Relaxed structures from a DFT study of N in place of O at the head-to-tail 90° domain wall on (011) in polar orthorhombic (Pca21) HfO2

They can include metastable forms and reference structures, such as a clean host or a free molecule. Learned potentials proposed many of the starting structures, and made any amorphous part.

The defect with the wall at one place (Hf88NO175, charge -1), relaxed in r2SCAN+rVV10:
264
Lattice="7.1141 5.2312 0 0 10.4624 0 3.5564 -0.0795 39.3342" pbc="T T T"
O 1.452 3.374 0.316
O 1.452 8.605 0.315
O 4.873 3.72 0.778
O 1.608 6.055 0.814
Hf 6.688 7.953 0.85
O 4.872 8.951 0.78
O 1.609 11.286 0.814
Hf 6.689 13.185 0.85
Hf 3.173 2.468 0.945
Hf 3.173 7.699 0.947
O 5.044 6.356 0.996
O 5.042 11.588 0.995
O 6.789 9.686 2.135
O 6.789 14.917 2.135
O 2.961 4.063 2.508
O 2.961 9.295 2.509
Hf 4.841 5.041 2.615
O 7.158 7.099 2.613
Hf 4.841 10.273 2.615
O 7.157 12.33 2.613
Hf 1.335 5.398 2.764
O 3.199 6.662 2.766
Hf 1.335 10.629 2.764
O 3.2 11.894 2.766
O 4.961 8.544 3.874
O 4.961 13.775 3.874
O 1.154 3.801 4.341
O 1.154 9.033 4.341
Hf 3.004 2.773 4.404
O 5.431 5.922 4.35
Hf 3.005 8.004 4.405
O 5.431 11.153 4.351
O 1.424 1.203 4.614
O 1.424 6.434 4.614
Hf 6.656 7.674 4.553
Hf 6.656 12.905 4.553
O 3.178 4.515 5.631
O 3.178 9.746 5.632
O 3.664 7.14 6.118
O 6.463 9.245 6.124
O 3.664 12.371 6.118
O 6.463 14.477 6.124
Hf 1.205 5.052 6.195
Hf 1.205 10.283 6.195
Hf 4.867 5.387 6.32
Hf 4.867 10.618 6.32
O 6.734 6.62 6.4
O 6.734 11.851 6.401
O 1.383 3.308 7.418
O 1.383 8.539 7.418
O 4.675 3.816 7.894
O 1.884 5.915 7.897
O 4.675 9.047 7.894
O 1.884 11.146 7.897
Hf 6.52 7.998 7.981
Hf 6.52 13.229 7.982
Hf 3.079 2.445 8.103
Hf 3.079 7.676 8.103
O 4.939 6.437 8.18
O 4.939 11.668 8.18
O 6.706 4.49 9.244
O 6.706 9.721 9.244
O 2.899 4.012 9.671
O 7.202 7.115 9.673
O 2.898 9.243 9.671
O 7.202 12.346 9.673
Hf 4.725 5.064 9.764
Hf 4.725 10.295 9.764
Hf 1.304 5.367 9.887
Hf 1.304 10.598 9.887
O 3.127 6.63 9.952
O 3.127 11.862 9.952
O 4.895 3.338 11.014
O 4.895 8.569 11.014
O 1.2 3.766 11.456
O 5.306 5.985 11.453
O 1.2 8.998 11.456
O 5.306 11.216 11.453
Hf 2.975 2.712 11.578
Hf 6.628 7.716 11.643
Hf 2.975 7.943 11.578
Hf 6.628 12.947 11.643
O 1.356 1.148 11.746
O 1.356 6.379 11.746
O 3.165 4.374 13.028
O 3.165 9.605 13.028
O 6.497 4.115 13.068
O 6.497 9.346 13.068
O 3.51 1.779 13.303
O 3.509 7.01 13.303
O 6.585 6.726 13.446
Hf 8.274 10.279 13.36
O 6.585 11.957 13.446
Hf 8.274 15.51 13.36
Hf 4.893 5.363 13.466
Hf 4.893 10.594 13.466
O 1.369 3.318 14.607
O 1.369 8.549 14.607
O 5.07 3.692 15.075
O 8.295 5.999 15.141
O 5.07 8.924 15.075
O 8.294 11.23 15.141
Hf 3.249 2.69 15.19
Hf 3.249 7.922 15.189
O 4.892 6.33 15.331
Hf 6.764 7.648 15.297
O 4.892 11.561 15.331
Hf 6.765 12.879 15.297
O 3.141 4.425 16.431
O 3.142 9.657 16.431
O 6.975 4.008 16.817
O 6.975 9.239 16.817
O 2.749 1.833 16.932
O 2.748 7.064 16.931
Hf 5.092 4.994 16.951
Hf 5.092 10.226 16.952
Hf 8.593 5.353 17.108
O 6.731 6.602 17.104
Hf 8.593 10.584 17.108
O 6.731 11.834 17.105
O 4.961 3.255 18.167
O 4.961 8.485 18.165
O 4.474 5.87 18.665
Hf 6.918 7.962 18.745
O 8.775 8.996 18.653
O 4.476 11.102 18.666
Hf 6.918 13.193 18.748
O 8.776 14.227 18.652
Hf 3.265 2.395 18.892
O 8.504 6.398 18.947
Hf 3.266 7.626 18.89
O 8.503 11.63 18.946
O 6.737 4.486 19.922
O 6.736 9.716 19.922
O 3.463 3.958 20.432
O 6.234 7.102 20.434
O 3.469 9.189 20.432
O 6.233 12.335 20.437
Hf 8.715 10.233 20.532
Hf 8.717 15.462 20.532
O 3.188 1.333 20.728
Hf 5.047 5.341 20.657
O 3.186 6.562 20.726
Hf 5.049 10.578 20.66
O 8.521 8.476 21.697
O 8.521 13.7 21.69
O 5.252 3.78 22.206
O 8.014 5.865 22.212
O 5.259 9.014 22.214
O 8.003 11.093 22.214
Hf 3.392 2.728 22.317
Hf 3.394 7.961 22.31
Hf 6.833 7.617 22.439
O 4.977 6.402 22.503
O 4.973 11.634 22.509
Hf 6.83 12.855 22.451
O 3.192 4.496 23.462
O 3.188 9.722 23.461
O 2.669 1.875 23.995
O 7.045 3.958 23.967
O 2.68 7.104 23.986
O 7.047 9.169 23.996
Hf 5.186 5.001 24.086
Hf 5.18 10.227 24.088
Hf 8.614 5.335 24.224
Hf 8.617 10.569 24.212
O 6.759 6.554 24.285
O 6.751 11.779 24.293
O 4.964 3.239 25.221
O 4.977 8.461 25.243
O 4.468 5.856 25.779
O 8.836 9.007 25.774
O 4.409 11.06 25.757
O 8.829 14.248 25.782
Hf 6.972 7.949 25.868
Hf 6.942 13.168 25.9
Hf 3.296 2.383 26.002
Hf 3.285 7.621 25.997
O 8.574 11.612 26.044
O 8.541 6.405 26.071
O 6.766 4.521 27.03
O 6.767 9.673 27.044
O 3.489 3.949 27.569
Hf 8.76 4.996 27.642
O 6.241 7.104 27.566
O 3.489 9.157 27.566
Hf 8.731 10.243 27.638
N 6.248 12.314 27.565
Hf 5.071 5.34 27.772
Hf 5.093 10.623 27.762
O 3.189 1.322 27.86
O 3.205 6.561 27.855
O 8.547 8.48 28.836
O 8.559 13.737 28.879
O 8.03 5.862 29.345
Hf 3.428 2.727 29.424
O 5.274 3.806 29.365
Hf 3.429 7.968 29.42
O 5.284 9.025 29.363
O 8.08 11.08 29.373
Hf 6.856 7.626 29.542
Hf 6.844 12.825 29.472
O 4.992 6.404 29.633
O 4.941 11.632 29.685
O 3.221 4.465 30.65
O 3.221 9.7 30.654
O 9.803 7.108 31.132
O 7.067 9.18 31.145
O 9.853 12.323 31.14
O 7.042 3.978 31.17
Hf 5.207 5.013 31.2
Hf 5.216 10.241 31.205
Hf 8.634 5.335 31.315
Hf 8.646 10.578 31.33
O 6.772 6.582 31.41
O 6.777 11.79 31.415
O 5.002 3.264 32.438
O 5.016 8.498 32.447
O 4.513 5.868 32.921
O 8.831 9.003 32.93
O 4.5 11.098 32.913
O 8.834 14.23 32.921
Hf 6.993 7.947 32.983
Hf 6.987 13.18 32.965
Hf 3.308 2.395 33.096
Hf 3.316 7.629 33.104
O 8.556 6.38 33.193
O 8.565 11.622 33.199
O 6.798 4.431 34.281
O 6.798 9.67 34.274
O 3.489 3.964 34.702
O 6.304 7.07 34.694
O 3.489 9.196 34.702
O 6.299 12.303 34.685
Hf 8.777 5.014 34.765
Hf 8.78 10.25 34.768
Hf 5.087 5.321 34.887
Hf 5.085 10.557 34.881
O 3.248 1.357 34.962
O 3.253 6.587 34.968
O 8.604 8.534 36.055
O 8.607 13.763 36.058
O 5.185 3.723 36.491
O 8.187 5.936 36.47
O 5.189 8.956 36.488
O 8.183 11.167 36.47
Hf 3.412 2.666 36.575
Hf 6.87 7.669 36.645
Hf 3.415 7.899 36.578
Hf 6.869 12.902 36.637
O 5.022 6.331 36.757
O 5.019 11.562 36.752
O 6.994 4.052 38.119
O 6.995 9.283 38.122
O 10.331 9.551 38.072
O 10.333 14.782 38.073
O 9.985 6.965 38.311
O 9.985 12.196 38.311
Hf 5.22 5.007 38.363
Hf 5.221 10.24 38.362
Hf 8.603 5.314 38.457
O 6.895 6.67 38.457
Hf 8.602 10.547 38.456
O 6.892 11.903 38.453

The defect with the wall at one place (Hf88NO175, charge -1), relaxed in r2SCAN+rVV10:
264
Lattice="7.1141 5.2312 0 0 10.4624 0 3.5564 -0.0795 39.3342" pbc="T T T"
O 1.427 3.351 0.285
O 1.426 8.582 0.285
O 4.842 3.722 0.753
O 1.61 6.033 0.818
O 4.842 8.954 0.753
O 1.611 11.264 0.818
Hf 6.663 7.951 0.869
Hf 6.663 13.182 0.869
Hf 3.146 2.449 0.975
O 5.019 6.36 1.009
Hf 3.146 7.68 0.975
O 5.019 11.591 1.009
O 6.769 9.686 2.11
O 6.769 14.917 2.109
O 2.936 4.04 2.495
O 2.935 9.271 2.494
Hf 4.82 5.024 2.631
O 7.161 7.094 2.611
Hf 4.819 10.256 2.63
O 7.161 12.325 2.612
Hf 1.317 5.384 2.786
O 3.179 6.634 2.78
Hf 1.317 10.615 2.786
O 3.179 11.865 2.781
O 4.949 8.515 3.843
O 4.95 13.746 3.844
O 1.135 3.795 4.331
O 5.436 5.899 4.345
O 1.134 9.026 4.331
O 5.436 11.131 4.345
Hf 2.992 2.761 4.424
Hf 2.992 7.992 4.423
O 1.408 1.197 4.624
O 1.408 6.428 4.625
Hf 6.644 7.655 4.571
Hf 6.645 12.888 4.573
O 3.175 4.513 5.602
O 3.174 9.747 5.598
O 3.68 7.131 6.11
O 6.444 9.218 6.109
O 3.676 12.363 6.113
O 6.444 14.45 6.113
Hf 1.194 5.029 6.208
Hf 1.195 10.262 6.211
Hf 4.864 5.372 6.34
Hf 4.862 10.605 6.336
O 6.726 6.593 6.405
O 6.725 11.823 6.408
O 1.388 3.272 7.375
O 1.39 8.502 7.374
O 4.655 3.811 7.897
O 1.912 5.888 7.885
O 4.651 9.042 7.881
O 1.903 11.12 7.892
Hf 6.514 7.993 7.992
Hf 6.521 13.22 7.999
Hf 3.077 2.42 8.12
Hf 3.083 7.649 8.116
O 4.942 6.431 8.183
O 4.933 11.665 8.183
O 6.719 9.754 9.142
O 6.72 4.521 9.155
O 2.867 3.979 9.671
O 7.236 7.135 9.668
O 2.862 9.211 9.667
O 7.238 12.354 9.663
Hf 4.731 5.028 9.776
Hf 4.723 10.268 9.762
Hf 1.299 5.379 9.889
Hf 1.294 10.608 9.902
O 3.164 6.593 9.956
O 3.141 11.832 9.965
O 4.938 8.498 10.904
O 4.928 3.285 10.961
O 5.408 11.132 11.426
O 1.073 3.835 11.459
O 5.449 5.899 11.456
Hf 2.953 8.005 11.545
O 1.085 9.054 11.461
Hf 2.945 2.779 11.557
O 1.361 1.214 11.744
O 1.405 6.44 11.721
Hf 6.623 7.654 11.675
Hf 6.638 12.863 11.712
O 3.155 4.533 12.712
O 3.156 9.755 12.707
O 3.675 7.151 13.241
O 6.381 9.167 13.224
O 3.607 1.902 13.258
O 6.431 4.017 13.253
Hf 8.216 10.311 13.32
Hf 8.295 15.507 13.324
Hf 4.837 5.376 13.445
O 6.707 6.6 13.533
Hf 4.886 10.649 13.464
N 6.699 11.812 13.531
O 1.339 3.315 14.539
O 1.385 8.546 14.54
O 1.848 0.684 15.042
O 4.62 3.822 15.019
O 1.915 5.892 15.029
O 4.635 9.06 15.045
Hf 6.481 7.994 15.096
Hf 6.479 13.19 15.053
Hf 3.034 2.439 15.23
Hf 3.059 7.661 15.22
O 4.921 6.435 15.312
O 4.868 11.679 15.344
O 6.678 4.521 16.336
O 6.679 9.749 16.322
O 2.853 3.993 16.828
O 7.182 7.144 16.817
O 2.847 9.229 16.828
O 7.192 12.365 16.803
Hf 4.71 5.043 16.873
Hf 4.689 10.283 16.882
Hf 8.366 5.377 17.001
Hf 8.381 10.616 16.982
O 3.111 1.383 17.107
O 3.136 6.616 17.096
O 4.89 3.304 18.123
O 4.892 8.538 18.124
O 5.39 5.908 18.594
O 8.184 9.043 18.597
O 5.392 11.14 18.593
O 8.189 14.27 18.604
Hf 2.908 2.758 18.665
Hf 2.914 7.986 18.661
Hf 6.589 7.668 18.781
Hf 6.593 12.898 18.764
O 8.446 6.424 18.878
O 8.458 11.653 18.865
O 3.103 4.476 19.958
O 3.105 9.708 19.955
O 3.598 1.878 20.372
O 6.415 4.004 20.378
Hf 8.237 5.056 20.446
O 3.599 7.109 20.372
O 6.415 9.236 20.38
Hf 8.237 10.29 20.44
Hf 4.818 5.361 20.563
O 6.647 6.627 20.645
Hf 4.818 10.594 20.562
O 6.652 11.861 20.635
O 8.412 8.572 21.731
O 8.413 13.803 21.734
O 8.827 11.207 22.148
O 4.717 3.761 22.166
O 8.829 5.975 22.15
O 4.717 8.993 22.167
Hf 3.032 2.478 22.322
Hf 3.034 7.708 22.323
Hf 6.49 7.937 22.256
Hf 6.491 13.166 22.252
O 4.881 6.368 22.434
O 4.884 11.6 22.431
O 6.685 4.358 23.749
O 2.907 4.091 23.796
O 2.909 9.322 23.798
O 6.685 9.589 23.75
Hf 4.683 5.045 24.041
O 7.034 7.003 23.99
Hf 4.683 10.277 24.041
O 7.033 12.235 23.989
O 3.011 1.478 24.134
Hf 8.415 5.353 24.136
O 3.008 6.709 24.134
Hf 8.414 10.585 24.135
O 4.894 3.331 25.327
O 4.895 8.562 25.326
O 4.739 6.012 25.826
O 8.59 8.908 25.792
O 4.739 11.243 25.827
O 8.59 14.139 25.791
Hf 6.773 7.911 25.863
Hf 6.773 13.142 25.863
Hf 3.175 2.424 25.961
O 8.42 6.313 26.009
Hf 3.176 7.656 25.96
O 8.418 11.544 26.009
O 6.673 4.411 27.146
O 6.673 9.642 27.147
O 3.388 4.019 27.521
O 3.388 9.25 27.521
Hf 8.621 4.997 27.627
O 6.304 7.055 27.626
Hf 8.621 10.228 27.627
O 6.304 12.286 27.626
O 3.149 1.387 27.78
Hf 5.013 5.354 27.776
O 3.149 6.618 27.779
Hf 5.013 10.585 27.777
O 8.502 8.499 28.886
O 8.502 13.73 28.886
Hf 3.344 2.729 29.418
O 5.196 3.757 29.354
O 8.032 5.877 29.363
Hf 3.344 7.96 29.418
O 5.195 8.988 29.354
O 8.032 11.108 29.363
O 4.925 6.39 29.627
Hf 6.807 7.629 29.566
O 4.925 11.621 29.628
Hf 6.807 12.86 29.566
O 3.171 4.47 30.644
O 3.171 9.701 30.643
O 7 3.969 31.137
O 9.799 7.095 31.131
O 7 9.2 31.137
O 9.799 12.326 31.131
Hf 5.145 5.007 31.207
Hf 5.145 10.238 31.208
Hf 8.596 5.342 31.333
Hf 8.596 10.574 31.333
O 6.73 6.574 31.413
O 6.73 11.805 31.413
O 4.966 3.263 32.43
O 4.966 8.494 32.43
O 4.466 5.869 32.909
O 8.789 9.001 32.906
O 4.466 11.1 32.909
O 8.789 14.233 32.906
Hf 6.944 7.953 32.995
Hf 6.944 13.184 32.995
Hf 3.271 2.399 33.116
Hf 3.271 7.63 33.116
O 8.525 6.392 33.193
O 8.525 11.623 33.193
O 6.758 4.445 34.255
O 6.758 9.676 34.255
O 3.452 3.966 34.684
O 6.262 7.069 34.685
O 3.453 9.197 34.684
O 6.262 12.3 34.685
Hf 8.74 5.018 34.776
Hf 8.74 10.249 34.776
Hf 5.047 5.322 34.901
Hf 5.047 10.553 34.901
O 3.223 1.353 34.965
O 3.223 6.584 34.965
O 8.57 8.522 36.025
O 8.57 13.753 36.025
O 5.153 3.721 36.468
O 8.158 5.937 36.465
O 5.153 8.952 36.468
O 8.157 11.168 36.465
Hf 3.377 2.667 36.591
Hf 3.377 7.898 36.591
Hf 6.838 7.669 36.656
Hf 6.838 12.9 36.656
O 4.995 6.333 36.759
O 4.995 11.564 36.759
O 10.301 9.56 38.037
O 10.301 14.792 38.036
O 6.97 4.066 38.082
O 6.97 9.297 38.082
O 9.954 6.965 38.315
O 9.954 12.196 38.315
Hf 5.193 5.001 38.372
Hf 5.193 10.232 38.372
Hf 8.574 5.315 38.478
O 6.88 6.677 38.459
Hf 8.573 10.546 38.478
O 6.88 11.908 38.459

The defect with the wall at one place (Hf88NO175, charge -1), relaxed in r2SCAN+rVV10:
264
Lattice="7.1141 5.2312 0 0 10.4624 0 3.5564 -0.0795 39.3342" pbc="T T T"
O 1.451 3.369 0.297
O 1.451 8.6 0.297
O 4.869 3.727 0.764
O 1.618 6.051 0.813
O 4.869 8.958 0.764
O 1.618 11.282 0.813
Hf 6.687 7.958 0.857
Hf 6.687 13.189 0.857
Hf 3.171 2.465 0.958
O 5.041 6.364 1
Hf 3.171 7.696 0.958
O 5.041 11.595 1
O 6.788 9.692 2.119
O 6.788 14.923 2.119
O 2.957 4.059 2.497
O 2.957 9.29 2.497
Hf 4.839 5.04 2.62
O 7.166 7.102 2.61
Hf 4.839 10.271 2.62
O 7.166 12.333 2.61
Hf 1.335 5.398 2.772
O 3.197 6.655 2.771
Hf 1.335 10.629 2.772
O 3.197 11.886 2.771
O 4.962 8.537 3.857
O 4.962 13.769 3.857
O 1.15 3.805 4.332
O 5.438 5.919 4.345
O 1.151 9.036 4.331
O 5.438 11.15 4.345
Hf 3.004 2.774 4.411
Hf 3.004 8.006 4.411
O 1.421 1.208 4.616
O 1.421 6.439 4.616
Hf 6.656 7.673 4.56
Hf 6.656 12.905 4.559
O 3.18 4.522 5.613
O 3.18 9.753 5.614
O 3.671 7.143 6.112
O 6.46 9.243 6.114
O 3.671 12.374 6.112
O 6.46 14.474 6.114
Hf 1.204 5.051 6.199
Hf 1.204 10.283 6.199
Hf 4.867 5.388 6.326
Hf 4.867 10.62 6.326
O 6.731 6.615 6.4
O 6.731 11.846 6.4
O 1.385 3.303 7.399
O 1.385 8.534 7.399
O 4.671 3.82 7.882
O 1.89 5.914 7.889
O 4.671 9.051 7.883
O 1.89 11.145 7.89
Hf 6.52 8.001 7.984
Hf 6.52 13.232 7.984
Hf 3.079 2.446 8.109
Hf 3.079 7.677 8.109
O 4.936 6.443 8.178
O 4.936 11.675 8.179
O 6.708 4.5 9.22
O 6.708 9.73 9.222
O 2.895 4.012 9.66
O 7.208 7.12 9.665
O 2.894 9.242 9.66
O 7.208 12.351 9.665
Hf 4.725 5.065 9.765
Hf 4.725 10.295 9.765
Hf 1.304 5.369 9.893
Hf 1.303 10.601 9.892
O 3.125 6.628 9.951
O 3.124 11.858 9.952
O 4.897 3.331 10.991
O 4.896 8.564 10.994
O 1.196 3.772 11.442
O 5.314 5.983 11.444
O 1.191 9.003 11.441
O 5.315 11.214 11.443
Hf 2.974 2.718 11.579
Hf 6.628 7.718 11.649
Hf 2.972 7.95 11.58
Hf 6.627 12.946 11.647
O 1.351 1.156 11.745
O 1.354 6.386 11.745
O 3.167 4.385 13.003
O 3.16 9.621 12.994
O 6.49 4.116 13.054
O 6.494 9.35 13.052
O 3.521 1.785 13.294
O 3.517 7.019 13.295
O 6.578 6.727 13.447
Hf 8.273 10.278 13.362
O 6.584 11.953 13.445
Hf 8.267 15.512 13.359
Hf 4.892 5.368 13.47
Hf 4.891 10.59 13.467
O 1.371 3.31 14.581
O 1.368 8.551 14.589
O 5.074 3.693 15.069
O 8.291 6 15.136
O 5.06 8.919 15.055
O 8.316 11.239 15.133
Hf 3.247 2.689 15.189
Hf 3.241 7.913 15.197
O 4.885 6.33 15.334
Hf 6.761 7.646 15.312
O 4.895 11.561 15.326
Hf 6.767 12.872 15.3
O 3.137 4.421 16.415
O 3.141 9.656 16.413
O 6.983 3.992 16.816
O 6.979 9.25 16.769
O 2.754 1.831 16.922
O 2.735 7.067 16.937
Hf 5.095 10.22 16.946
Hf 5.092 4.982 16.952
Hf 8.595 5.346 17.103
O 6.723 6.583 17.108
Hf 8.592 10.575 17.114
O 6.734 11.821 17.098
O 4.952 8.481 18.133
O 4.965 3.239 18.156
O 4.417 5.833 18.651
O 8.777 8.996 18.662
O 4.48 11.093 18.67
Hf 6.925 13.18 18.745
O 8.785 14.218 18.655
Hf 6.895 7.938 18.781
Hf 3.264 2.393 18.893
O 8.537 6.377 18.923
Hf 3.278 7.617 18.899
O 8.5 11.63 18.951
O 6.742 4.434 19.937
O 6.741 9.742 19.928
O 3.457 3.934 20.45
N 6.236 7.076 20.448
O 6.228 12.332 20.45
Hf 8.696 5.009 20.522
O 3.457 9.188 20.453
Hf 8.725 10.224 20.525
Hf 5.071 5.389 20.648
O 3.179 1.332 20.737
O 3.162 6.554 20.743
Hf 5.047 10.571 20.656
O 8.524 13.712 21.727
O 8.536 8.506 21.768
O 5.258 3.793 22.248
O 5.248 9.035 22.25
O 8.006 11.093 22.23
Hf 3.402 2.739 22.305
O 8.056 5.849 22.258
Hf 3.401 7.96 22.31
Hf 6.82 7.594 22.359
Hf 6.832 12.857 22.427
O 4.967 11.636 22.516
O 4.917 6.401 22.567
O 3.196 4.473 23.537
O 3.196 9.7 23.532
O 2.709 1.864 24.025
O 7.047 3.947 24.027
O 2.661 7.11 24.017
Hf 5.192 5.008 24.089
O 7.022 9.206 24.051
Hf 5.183 10.241 24.084
Hf 8.62 5.349 24.215
Hf 8.609 10.569 24.199
O 6.751 6.559 24.299
O 6.746 11.812 24.295
O 4.986 3.257 25.314
O 4.972 8.486 25.306
O 4.467 5.865 25.799
Hf 6.964 7.957 25.846
O 8.821 9.006 25.808
O 4.479 11.097 25.806
O 8.819 14.242 25.817
Hf 6.97 13.187 25.864
Hf 3.29 2.391 25.986
Hf 3.281 7.619 25.979
O 8.537 6.396 26.083
O 8.529 11.617 26.076
O 6.765 4.479 27.084
O 6.765 9.704 27.092
O 3.49 3.957 27.588
Hf 8.753 5.009 27.646
O 6.26 7.101 27.574
O 3.49 9.188 27.588
Hf 8.749 10.236 27.642
O 6.264 12.33 27.58
Hf 5.071 5.348 27.76
Hf 5.073 10.574 27.764
O 3.205 1.343 27.861
O 3.2 6.575 27.855
O 8.551 8.489 28.869
O 8.548 13.721 28.866
Hf 3.424 2.727 29.425
O 5.275 3.778 29.364
O 8.044 5.867 29.358
Hf 3.421 7.957 29.422
O 5.272 9.008 29.367
O 8.047 11.098 29.357
Hf 6.855 7.624 29.538
Hf 6.856 12.854 29.545
O 4.989 6.392 29.633
O 4.992 11.624 29.636
O 3.222 4.477 30.644
O 3.22 9.708 30.643
O 7.055 3.962 31.145
O 9.836 7.098 31.136
O 7.054 9.193 31.144
O 9.835 12.329 31.135
Hf 5.206 5.012 31.202
Hf 5.205 10.242 31.204
Hf 8.642 5.345 31.325
Hf 8.642 10.575 31.324
O 6.776 6.578 31.412
O 6.777 11.807 31.415
O 5.01 3.266 32.432
O 5.009 8.497 32.433
O 4.509 5.871 32.911
O 8.833 9.005 32.914
O 4.509 11.102 32.912
O 8.833 14.237 32.915
Hf 6.99 7.953 32.985
Hf 6.991 13.184 32.987
Hf 3.314 2.4 33.107
Hf 3.313 7.631 33.107
O 8.562 6.391 33.193
O 8.563 11.622 33.194
O 6.797 4.444 34.263
O 6.797 9.675 34.262
O 3.49 3.968 34.691
O 6.3 7.075 34.687
O 3.49 9.199 34.692
O 6.299 12.306 34.687
Hf 8.779 5.021 34.77
Hf 8.779 10.252 34.77
Hf 5.086 5.326 34.891
Hf 5.086 10.557 34.891
O 3.256 1.357 34.963
O 3.256 6.588 34.963
O 8.604 8.53 36.037
O 8.604 13.761 36.037
O 5.187 3.727 36.477
O 8.186 5.939 36.466
O 5.187 8.959 36.477
O 8.186 11.171 36.466
Hf 3.412 2.671 36.581
Hf 6.87 7.673 36.648
Hf 3.412 7.902 36.581
Hf 6.87 12.905 36.648
O 5.024 6.337 36.755
O 5.024 11.568 36.755
O 6.997 4.063 38.099
O 6.997 9.294 38.099
O 10.331 9.562 38.05
O 10.331 14.793 38.05
O 9.982 6.971 38.31
O 9.982 12.202 38.31
Hf 5.221 5.01 38.365
Hf 5.221 10.241 38.365
Hf 8.602 5.32 38.466
O 6.9 6.677 38.455
Hf 8.602 10.551 38.466
O 6.9 11.909 38.455
